Relaxed crystal structures

ZrGe3 (Cmcm), relaxed in r2SCAN:
{"group": "Cmcm", "cell": {"a": 3.867, "b": 19.774, "c": 3.842}, "sites": [["Zr", "4c", 0, 0.0833, 0.25], ["Ge", "4c", 0, 0.4562, 0.25], ["Ge", "4c", 0, 0.6878, 0.25], ["Ge", "4c", 0, 0.8122, 0.25]]}

Zr5Ge2 (C2/c), relaxed in r2SCAN:
{"group": "C2/c", "cell": {"a": 14.441, "b": 5.586, "c": 7.359, "beta": 95.68}, "sites": [["Zr", "4e", 0, 0.1462, 0.25], ["Zr", "8f", 0.0914, 0.3615, 0.9277], ["Zr", "8f", 0.2286, 0.0821, 0.3181], ["Ge", "8f", 0.1038, 0.1731, 0.5779]]}
